Relaxed crystal structures

Cs2Ge2Se5 (I-42m), relaxed in r2SCAN+rVV10:
{"group": "I-42m", "cell": {"a": 11.399, "c": 9.903}, "sites": [["Cs", "8f", 0.2862, 0, 0], ["Ge", "8i", 0.1205, 0.1205, 0.3641], ["Se", "4e", 0, 0, 0.2186], ["Se", "8g", 0.2419, 0, 0.5], ["Se", "8i", 0.2393, 0.2393, 0.2431]]}

GeSiSe4 (I-4), relaxed in r2SCAN+rVV10:
{"group": "I-4", "cell": {"a": 5.802, "c": 9.376}, "sites": [["Ge", "2a", 0, 0, 0], ["Si", "2c", 0, 0.5, 0.25], ["Se", "8g", 0.2398, 0.2585, 0.1285]]}

K2GeSe3 (P21/c), relaxed in r2SCAN+rVV10:
{"group": "P2_1/c", "cell": {"a": 7.577, "b": 16.799, "c": 6.647, "beta": 117.84}, "sites": [["K", "4e", 0.1243, 0.1543, 0.0598], ["K", "4e", 0.2744, 0.5359, 0.1364], ["Ge", "4e", 0.5052, 0.1707, 0.7237], ["Se", "4e", 0.1658, 0.1529, 0.5799], ["Se", "4e", 0.704, 0.0578, 0.863], ["Se", "4e", 0.6264, 0.2116, 0.4586]]}

Rb2Ge2Se5 (I-42m), relaxed in r2SCAN+rVV10:
{"group": "I-42m", "cell": {"a": 11.24, "c": 9.678}, "sites": [["Rb", "8f", 0.2829, 0, 0], ["Ge", "8i", 0.1216, 0.1216, 0.3612], ["Se", "4e", 0, 0, 0.2119], ["Se", "8g", 0.2453, 0, 0.5], ["Se", "8i", 0.2407, 0.2407, 0.2345]]}

Rb2Ge2Se5 (P-43m), relaxed in r2SCAN+rVV10:
{"group": "P-43m", "cell": {"a": 8.779}, "sites": [["Rb", "4e", 0.708, 0.708, 0.708], ["Ge", "4e", 0.1546, 0.1546, 0.1546], ["Se", "4e", 0.3042, 0.3042, 0.3042], ["Se", "6f", 0.3154, 0, 0]]}

Cs2Ge2Se5 (P-43m), relaxed in r2SCAN+rVV10:
{"group": "P-43m", "cell": {"a": 8.981}, "sites": [["Cs", "4e", 0.7064, 0.7064, 0.7064], ["Ge", "4e", 0.151, 0.151, 0.151], ["Se", "4e", 0.2969, 0.2969, 0.2969], ["Se", "6f", 0.3094, 0, 0]]}

Rb2Ge2Se5 (R3), relaxed in r2SCAN+rVV10:
{"group": "R3", "cell": {"a": 11.758, "c": 15.602}, "sites": [["Rb", "3a", 0, 0, 0.7086], ["Rb", "9b", 0.1165, 0.4005, 0.0842], ["Ge", "3a", 0, 0, 0.1429], ["Ge", "9b", 0.2129, 0.151, 0.9414], ["Se", "3a", 0, 0, 0.2884], ["Se", "9b", 0.4236, 0.2835, 0.8981], ["Se", "9b", 0.2125, 0.1612, 0.0933], ["Se", "9b", 0.0612, 0.2159, 0.8877]]}

Rb2Ge2Se5 (Cm), relaxed in r2SCAN+rVV10:
{"group": "Cm", "cell": {"a": 11.091, "b": 12.903, "c": 8.6, "beta": 95.61}, "sites": [["Rb", "2a", 0, 0, 0], ["Rb", "2a", 0.3529, 0, 0.7557], ["Rb", "4b", 0.0795, 0.221, 0.4477], ["Ge", "2a", 0.4308, 0, 0.2468], ["Ge", "2a", 0.7722, 0, 0.3788], ["Ge", "4b", 0.1503, 0.3508, 0.0048], ["Se", "2a", 0.2451, 0, 0.3422], ["Se", "2a", 0.5741, 0, 0.4733], ["Se", "2a", 0.6886, 0, 0.8546], ["Se", "2a", 0.929, 0, 0.5683], ["Se", "4b", 0.1515, 0.2101, 0.8469], ["Se", "4b", 0.2975, 0.3468, 0.2307], ["Se", "4b", 0.4519, 0.1491, 0.0881]]}
